Relaxed surfaces of BiAg3Fe4O12 (Im-3)

Miller indices refer to the conventional cell with roughly a = 7.6 Å. A slab's termination, or an adsorbate's site, needn't be the most stable one. Unless it was free, the lattice is the bulk crystal's, which may come from another functional.

A (110) slab (12 Ag, 4 Bi, 16 Fe and 48 O atoms, net moment 0.6 μB), relaxed in r2SCAN with the first 32 atoms held:
80
Lattice="7.5674 0 0 0 10.7019 0 0 0 24.5114" pbc="T T F"
O 0 4.7 10.721
O 3.784 10.051 10.721
Fe 1.892 0 10.852
Fe 5.676 0 10.852
Ag 0 2.675 10.852
Ag 3.784 2.675 10.852
Fe 1.892 5.351 10.852
Fe 5.676 5.351 10.852
Ag 0 8.026 10.852
Ag 3.784 8.026 10.852
O 0 0.651 10.984
O 3.784 6.002 10.984
O 2.445 3.754 11.93
O 5.123 3.754 11.93
O 1.339 9.104 11.93
O 6.228 9.104 11.93
O 2.259 0.947 12.581
O 5.308 0.947 12.581
O 1.525 6.298 12.581
O 6.043 6.298 12.581
O 0 2.544 12.877
O 3.784 7.895 12.877
Bi 0 0 13.528
Ag 3.784 0 13.528
Fe 1.892 2.675 13.528
Fe 5.676 2.675 13.528
Ag 0 5.351 13.528
Bi 3.784 5.351 13.528
Fe 1.892 8.026 13.528
Fe 5.676 8.026 13.528
O 3.784 2.807 14.178
O 0 8.158 14.178
O 1.616 1.329 7.297
O 5.955 1.341 7.295
O 2.168 6.68 7.297
O 5.397 6.692 7.295
O 3.769 2.618 7.723
O 0.014 7.969 7.723
Ag 7.562 0.179 8.036
Ag 3.789 5.53 8.036
Bi 3.765 0.435 8.215
Bi 0.019 5.786 8.215
Fe 1.883 2.766 8.288
Fe 5.677 2.76 8.295
Fe 1.901 8.117 8.288
Fe 5.674 8.111 8.295
O 0.022 2.938 8.7
O 3.762 8.289 8.7
O 2.185 4.444 8.97
O 5.389 4.44 8.968
O 1.599 9.795 8.97
O 5.962 9.791 8.968
O 2.439 1.574 9.783
O 5.13 1.578 9.78
O 1.344 6.925 9.783
O 6.221 6.929 9.78
O 1.531 4.387 14.435
O 6.046 4.378 14.427
O 2.253 9.738 14.435
O 5.305 9.729 14.427
O 1.413 1.519 15.221
O 6.144 1.536 15.239
O 2.371 6.87 15.221
O 5.207 6.887 15.239
Fe 1.71 5.323 16.11
Fe 5.744 5.296 16.136
Fe 5.607 10.647 16.136
Fe 2.074 10.674 16.11
Ag 0.002 2.687 16.243
O 3.873 4.91 16.235
Ag 3.782 8.038 16.243
O 7.479 10.261 16.235
O 3.813 0.641 16.367
Ag 3.81 2.797 16.409
O 7.538 5.992 16.367
Ag 7.541 8.148 16.409
O 1.537 3.845 17.025
O 6.063 3.847 17.044
O 2.246 9.196 17.025
O 5.288 9.198 17.044

A (100) slab (12 Ag, 4 Bi, 16 Fe and 48 O atoms), relaxed in r2SCAN:
80
Lattice="7.5674 0 0 0 7.5674 0 0 0 29.5948" pbc="T T F"
O 2.13 3.784 6.858
O 0.177 1.294 7.603
O 0.181 6.277 7.603
Fe 1.471 2.346 7.682
O 6.277 3.785 7.663
Fe 1.471 5.221 7.682
Bi 4.565 3.786 8.762
O 2.396 1.702 8.98
O 2.399 5.863 8.978
Ag 3.78 0.001 9.079
Ag 7.539 0.001 9.141
Ag 0.025 3.783 9.17
O 5.165 1.613 9.421
O 5.164 5.958 9.42
O 1.488 3.782 10.566
O 5.866 3.791 10.555
O 7.525 1.345 10.683
O 7.535 6.225 10.681
Fe 1.954 1.994 10.989
Fe 1.952 5.571 10.984
Fe 5.591 1.877 11.093
Fe 5.588 5.689 11.092
O 2.213 -0.001 11.495
O 3.758 2.371 11.534
O 3.75 5.191 11.534
O 5.288 7.561 11.631
Bi 0.164 7.559 12.725
O 6.152 2.272 12.844
O 6.153 5.296 12.844
O 1.301 2.248 12.893
Ag 7.511 3.783 12.868
O 1.299 5.32 12.893
Ag 3.713 7.565 12.921
Ag 3.746 3.782 12.984
O 2.178 7.567 14.241
O 5.177 7.566 14.311
O 3.727 2.412 14.459
O 3.727 5.154 14.456
Fe 5.625 1.844 14.791
Fe 1.839 1.936 14.801
Fe 1.841 5.628 14.804
Fe 5.623 5.719 14.794
O 7.51 1.37 15.139
O 7.511 6.196 15.136
O 1.393 3.782 15.284
O 5.962 3.783 15.354
Ag 7.53 7.565 16.611
Ag 3.727 0 16.727
O 5.082 1.537 16.702
Ag 7.497 3.781 16.674
O 5.085 6.032 16.702
O 2.37 1.512 16.751
O 2.368 6.055 16.75
Bi 3.947 3.775 16.869
O 1.505 3.777 17.964
O 7.533 1.407 18.061
O 5.997 3.783 18.1
O 7.541 6.155 18.061
Fe 1.804 1.905 18.503
Fe 1.807 5.661 18.502
Fe 5.736 1.787 18.611
Fe 5.737 5.778 18.606
O 3.751 2.441 18.914
O 3.741 5.129 18.912
O 2.082 0.007 19.039
O 5.272 7.565 19.028
O 1.38 2.174 20.175
O 1.382 5.397 20.173
Ag 3.809 -0.001 20.425
Ag 3.755 3.785 20.454
Ag 7.564 3.785 20.516
O 6.183 2.08 20.616
O 6.18 5.485 20.615
Bi 0.781 0.002 20.832
O 2.494 0.001 21.932
Fe 5.255 1.437 21.913
Fe 5.255 6.13 21.913
O 3.964 2.494 21.991
O 3.961 5.077 21.991
O 5.913 0 22.737

A (211) slab (24 Ag, 8 Bi, 32 Fe and 96 O atoms), relaxed in r2SCAN with the first 64 atoms held:
160
Lattice="10.7019 0 0 0 13.1071 0 0 0 27.6867" pbc="T T F"
O 1.597 4.9 11.564
O 1.597 11.454 11.564
O 4.404 4.262 11.788
O 4.404 10.816 11.788
Ag 2.675 0 12.035
Ag 8.026 0 12.035
O 6.002 0.107 11.959
Fe 2.675 3.277 12.035
Fe 8.026 3.277 12.035
Ag 2.675 6.554 12.035
Ag 8.026 6.554 12.035
O 6.002 6.661 11.959
Fe 2.675 9.83 12.035
Fe 8.026 9.83 12.035
O 10.051 6.446 12.111
O 10.051 13 12.111
O 0.947 2.292 12.282
O 0.947 8.845 12.282
O 3.754 1.653 12.506
O 3.754 8.207 12.506
O 6.298 2.716 12.882
O 6.298 9.269 12.882
O 8.158 4.9 13.204
O 8.158 11.454 13.204
O 9.104 2.292 13.409
O 9.104 8.845 13.409
Fe 0 1.092 13.58
Fe 5.351 1.092 13.58
Bi 0 4.369 13.58
Ag 5.351 4.369 13.58
Fe 0 7.646 13.58
Fe 5.351 7.646 13.58
Bi 0 10.923 13.58
Ag 5.351 10.923 13.58
O 1.597 6.446 13.751
O 1.597 13 13.751
O 2.544 3.838 13.955
O 2.544 10.391 13.955
O 4.404 6.022 14.278
O 4.404 12.576 14.278
O 6.948 0.531 14.654
O 6.948 7.085 14.654
O 9.755 6.446 14.878
O 9.755 13 14.878
O 0.651 2.292 15.049
O 0.651 8.845 15.049
Ag 2.675 2.185 15.125
Ag 8.026 2.185 15.125
Fe 2.675 5.461 15.125
Fe 8.026 5.461 15.125
Ag 2.675 8.738 15.125
Ag 8.026 8.738 15.125
Fe 2.675 12.015 15.125
Fe 8.026 12.015 15.125
O 4.7 2.077 15.2
O 4.7 8.631 15.2
O 6.298 4.476 15.371
O 6.298 11.03 15.371
O 9.104 3.838 15.596
O 9.104 10.391 15.596
O 0.947 4.9 15.971
O 0.947 11.454 15.971
O 2.807 0.531 16.294
O 2.807 7.085 16.294
O 9.494 4.123 7.135
O 9.494 10.677 7.135
O 1.342 1.982 7.618
Bi 0.173 6.412 7.646
O 1.342 8.535 7.618
Bi 0.173 12.965 7.646
Fe 10.658 3.084 7.828
O 2.539 6.163 7.811
Fe 10.658 9.637 7.828
O 2.539 12.716 7.811
O 9.563 1.721 8.328
O 9.563 8.275 8.328
O 7.011 2.425 8.524
O 7.011 8.978 8.524
Ag 8.016 4.249 8.73
Ag 8.016 10.803 8.73
O 0.736 4.436 8.78
O 0.736 10.99 8.78
Ag 2.785 4.42 8.86
Ag 2.785 10.973 8.86
Fe 2.548 1.023 9.047
Fe 7.932 0.999 9.018
Fe 2.548 7.576 9.047
Fe 7.932 7.552 9.018
O 6.494 0.041 9.134
O 4.773 4.38 9.089
O 6.494 6.595 9.134
O 4.773 10.933 9.089
O 9.111 6.014 9.186
O 9.111 12.568 9.186
O 0.847 0.379 9.718
O 0.847 6.933 9.718
O 2.88 2.694 9.923
O 2.88 9.248 9.923
O 3.7 0.133 10.269
Bi 5.392 2.641 10.338
O 3.7 6.686 10.269
Bi 5.392 9.195 10.338
Fe 5.411 5.708 10.384
Fe 5.411 12.262 10.384
Ag 10.55 2.104 10.479
Ag 10.55 8.658 10.479
O 6.924 4.225 10.644
Fe 10.634 5.412 10.595
O 6.924 10.779 10.644
Fe 10.634 11.965 10.595
O 8.042 1.642 10.881
O 8.042 8.195 10.881
O 9.707 3.896 11.143
O 9.707 10.449 11.143
O 3.822 4.582 16.43
Bi 5.314 6.328 16.421
O 3.822 11.135 16.43
Bi 5.314 12.882 16.421
Ag 0.018 6.529 16.691
Ag 0.018 13.082 16.691
O 6.859 2.16 16.814
Fe 0.017 3.196 16.782
Fe 5.119 3.186 16.773
O 6.859 8.713 16.814
Fe 5.119 9.739 16.773
Fe 0.017 9.75 16.782
O 7.898 6.14 17.104
O 7.898 12.694 17.104
O 9.665 1.582 17.315
O 9.665 8.136 17.315
O 1.571 2.657 17.745
O 1.571 9.211 17.745
Fe 7.966 1.216 18.008
Fe 7.966 7.769 18.008
Fe 2.608 1.208 18.089
O 4.155 2.185 18.072
O 10.106 4.142 18.059
O 5.911 4.581 18.127
Fe 2.608 7.761 18.089
O 4.155 8.738 18.072
O 10.106 10.695 18.059
O 5.911 11.134 18.127
Ag 8.029 4.331 18.199
Ag 8.029 10.885 18.199
O 1.228 0.1 18.337
O 1.228 6.654 18.337
Ag 2.327 4.594 18.443
Ag 2.327 11.147 18.443
O 3.68 6.327 18.984
O 3.68 12.88 18.984
O 7.96 2.475 19.18
O 7.96 9.029 19.18
O 6.347 0.435 19.309
O 6.347 6.989 19.309
Fe 5.251 5.66 19.444
Fe 5.251 12.214 19.444
Ag 5.69 2.471 19.919
Ag 5.69 9.024 19.919
O 5.271 4.527 20.62
O 5.271 11.08 20.62

A (111) slab (18 Ag, 6 Bi, 24 Fe and 72 O atoms, net moment 0.9 μB), relaxed in r2SCAN with the first 50 atoms held:
120
Lattice="10.7019 0 0 5.351 9.2681 0 0 0 27.6742" pbc="T T F"
O 9.104 0.171 11.599
O 0.947 1.298 11.599
O 6.002 7.799 11.599
Bi 5.351 3.089 11.706
Ag 10.702 3.089 11.706
Ag 8.026 7.723 11.706
Ag 13.377 7.723 11.706
O 9.755 4.881 11.813
O 12.299 6.008 11.813
O 10.051 7.648 11.813
O 3.754 1.074 12.237
O 7.895 2.714 12.237
O 4.404 5.481 12.237
Fe 0 0 12.798
Fe 5.351 0 12.798
Fe 2.675 4.634 12.798
Fe 8.026 4.634 12.798
O 11.649 3.787 13.359
O 8.158 6.554 13.359
O 12.299 8.194 13.359
O 6.002 1.62 13.784
O 3.754 3.26 13.784
O 6.298 4.387 13.784
Ag 2.675 1.545 13.891
Ag 8.026 1.545 13.891
Ag 5.351 6.179 13.891
Bi 10.702 6.179 13.891
O 10.051 1.469 13.998
O 15.106 7.97 13.998
O 6.948 9.097 13.998
O 9.104 4.163 14.422
O 13.246 5.803 14.422
O 9.755 8.57 14.422
Fe 5.351 3.089 14.983
Fe 10.702 3.089 14.983
Fe 8.026 7.723 14.983
Fe 13.377 7.723 14.983
O 8.158 0.376 15.544
O 1.597 2.016 15.544
O 6.298 6.877 15.544
O 11.352 4.71 15.968
O 9.104 6.35 15.968
O 11.649 7.477 15.968
Bi 0 0 16.075
Ag 5.351 0 16.075
Ag 2.675 4.634 16.075
Ag 8.026 4.634 16.075
O 4.404 1.792 16.182
O 6.948 2.918 16.182
O 4.7 4.558 16.182
Ag 2.884 1.316 7.433
O 6.089 1.828 7.408
Ag 8.12 1.839 7.433
O 3.89 3.081 7.408
O 6.074 4.359 7.408
Ag 5.049 6.113 7.433
O 10.198 1.718 7.519
O 14.817 7.973 7.519
O 7.091 8.845 7.519
O 9.151 3.928 7.984
O 13.426 5.961 7.984
O 9.529 8.647 7.984
Fe 5.351 3.089 8.336
Fe 10.639 3.135 8.623
Fe 13.369 7.646 8.623
Fe 8.098 7.755 8.623
Bi 0 0 8.885
O 8.095 0.22 8.984
O 1.494 2.148 8.984
O 6.464 6.901 8.984
O 11.36 4.641 9.419
O 9.041 6.378 9.419
O 11.705 7.517 9.419
Ag 5.344 0.031 9.503
Ag 2.706 4.624 9.503
Ag 8.003 4.613 9.503
O 4.428 1.822 9.621
O 6.909 2.924 9.621
O 4.715 4.522 9.621
O 9.67 2.399 10.133
O 14.492 7.175 10.133
O 7.944 8.962 10.133
Fe 10.702 6.179 10.489
Fe 8.051 1.444 10.618
Fe 2.576 1.574 10.618
Fe 5.426 6.25 10.618
O 6.304 0.704 11.172
O 2.809 3.457 11.172
O 6.94 5.107 11.172
O 9.838 2.331 16.645
O 14.466 7.355 16.645
O 7.802 8.851 16.645
Fe 10.702 6.179 17.037
Fe 2.731 1.367 17.301
Fe 8.152 1.682 17.301
Fe 5.169 6.219 17.301
O 6.407 0.714 17.711
O 2.766 3.362 17.711
O 6.88 5.192 17.711
Bi 5.351 3.089 17.956
O 9.084 0.419 18.515
O 1.172 1.192 18.515
Ag 10.91 3.068 18.468
O 9.862 4.896 18.458
O 12.233 6.093 18.458
O 10.011 7.548 18.458
Ag 7.904 7.554 18.468
O 5.797 7.657 18.515
Ag 13.292 7.914 18.468
O 3.992 1.093 18.81
O 7.76 2.911 18.81
O 4.301 5.265 18.81
Fe 8.084 4.659 19.036
Fe 13.327 4.671 19.036
Fe 10.695 9.206 19.036
Fe 0 0 19.145
O 12.039 4.132 20.138
O 8.261 6.044 20.138
Bi 10.702 6.179 20.142
O 11.806 8.36 20.138

A (100) slab (24 Ag, 8 Bi, 32 Fe and 96 O atoms), relaxed in r2SCAN with the first 64 atoms held:
160
Lattice="7.5674 0 0 0 15.1348 0 0 0 29.5948" pbc="T T F"
O 0 2.259 12.353
O 0 5.308 12.353
O 0 9.827 12.353
O 0 12.876 12.353
O 2.445 3.784 12.538
O 5.123 3.784 12.538
O 2.445 11.351 12.538
O 5.123 11.351 12.538
Fe 1.892 1.892 12.906
Fe 5.676 1.892 12.906
Fe 1.892 5.676 12.906
Fe 5.676 5.676 12.906
Fe 1.892 9.459 12.906
Fe 5.676 9.459 12.906
Fe 1.892 13.243 12.906
Fe 5.676 13.243 12.906
O 1.339 0 13.273
O 6.228 0 13.273
O 1.339 7.567 13.273
O 6.228 7.567 13.273
O 3.784 1.525 13.458
O 3.784 6.043 13.458
O 3.784 9.092 13.458
O 3.784 13.61 13.458
Ag 0 0 14.797
Ag 3.784 0 14.797
O 1.525 2.445 14.797
O 6.043 2.445 14.797
Ag 0 3.784 14.797
Bi 3.784 3.784 14.797
O 1.525 5.123 14.797
O 6.043 5.123 14.797
Ag 0 7.567 14.797
Ag 3.784 7.567 14.797
O 1.525 10.012 14.797
O 6.043 10.012 14.797
Ag 0 11.351 14.797
Bi 3.784 11.351 14.797
O 1.525 12.69 14.797
O 6.043 12.69 14.797
O 3.784 1.525 16.137
O 3.784 6.043 16.137
O 3.784 9.092 16.137
O 3.784 13.61 16.137
O 1.339 0 16.322
O 6.228 0 16.322
O 1.339 7.567 16.322
O 6.228 7.567 16.322
Fe 1.892 1.892 16.689
Fe 5.676 1.892 16.689
Fe 1.892 5.676 16.689
Fe 5.676 5.676 16.689
Fe 1.892 9.459 16.689
Fe 5.676 9.459 16.689
Fe 1.892 13.243 16.689
Fe 5.676 13.243 16.689
O 2.445 3.784 17.057
O 5.123 3.784 17.057
O 2.445 11.351 17.057
O 5.123 11.351 17.057
O 0 2.259 17.242
O 0 5.308 17.242
O 0 9.827 17.242
O 0 12.876 17.242
Ag 4.111 0.022 7.178
Ag 7.527 8.2 7.34
O 1.465 10.042 7.316
O 6.168 9.959 7.281
Ag 7.551 11.414 7.379
O 1.498 12.748 7.444
O 6.018 12.78 7.467
Bi 3.595 11.364 7.602
O 3.797 1.786 8.47
O 3.775 9.284 8.529
O 3.63 13.475 8.523
O 3.616 5.943 8.66
O 6.033 7.379 8.69
O 1.408 7.384 8.802
O 1.422 0.132 8.879
O 6.065 15.122 8.887
Fe 1.958 9.31 9.094
Fe 5.584 9.329 9.052
Fe 5.678 13.323 9.115
Fe 1.843 13.409 9.078
Fe 2.066 1.902 9.192
Fe 5.499 1.968 9.231
Fe 1.972 5.663 9.244
Fe 5.348 5.749 9.217
O 2.432 11.325 9.513
O 5.121 11.457 9.472
O 7.541 2.243 9.559
O 2.304 3.867 9.594
O 5.271 3.888 9.577
O 0.151 5.301 9.584
O 7.561 9.708 9.71
O 0.084 12.95 9.7
Bi 7.562 0.142 10.707
O 5.257 13.725 10.94
O 2.294 13.764 10.926
O 2.34 1.395 11.05
Ag 0.019 3.784 10.951
Ag 3.786 3.822 11.017
Bi 0.033 7.626 10.996
O 2.236 8.897 11.016
O 5.3 8.925 10.995
Ag 0.026 11.342 11.001
Ag 3.79 11.374 11.015
Ag 3.784 15.113 10.995
O 5.238 1.388 11.05
O 2.287 6.242 11.095
O 5.266 6.235 11.053
Ag 3.777 7.601 11.073
Ag 3.79 0.034 18.521
O 2.329 8.955 18.545
O 5.228 8.963 18.545
O 2.302 13.802 18.541
O 5.28 13.809 18.5
Bi 7.535 0.059 18.599
O 5.331 1.33 18.578
O 2.267 1.358 18.6
Ag 3.777 3.807 18.58
Ag 7.542 3.775 18.594
Ag 3.783 7.545 18.6
Ag 3.782 11.389 18.578
Ag 7.548 11.352 18.643
O 2.31 6.157 18.655
O 5.273 6.197 18.669
Bi 0.006 7.709 18.888
O 0.006 2.14 19.884
O 7.484 5.382 19.895
O 0.026 9.811 20.036
O 5.263 11.434 20.001
O 2.296 11.456 20.018
O 7.417 12.869 20.011
O 5.135 3.758 20.082
O 2.447 3.889 20.123
Fe 2.068 9.536 20.363
Fe 5.502 9.469 20.403
Fe 5.595 13.231 20.35
Fe 2.22 13.316 20.377
Fe 5.609 1.742 20.501
Fe 1.983 1.761 20.542
Fe 1.89 5.755 20.48
Fe 5.724 5.841 20.517
O 1.502 7.554 20.708
O 6.146 7.699 20.716
O 6.16 14.951 20.793
O 3.952 13.51 20.935
O 1.534 14.946 20.904
O 3.792 1.717 21.066
O 3.937 5.908 21.072
O 3.77 9.353 21.125
Bi 3.973 3.797 21.992
O 1.549 5.213 22.128
Ag 0.016 3.846 22.216
O 6.069 5.181 22.151
Ag 0.041 0.633 22.255
O 1.399 2.392 22.314
O 6.102 2.474 22.279
Ag 3.456 7.589 22.417
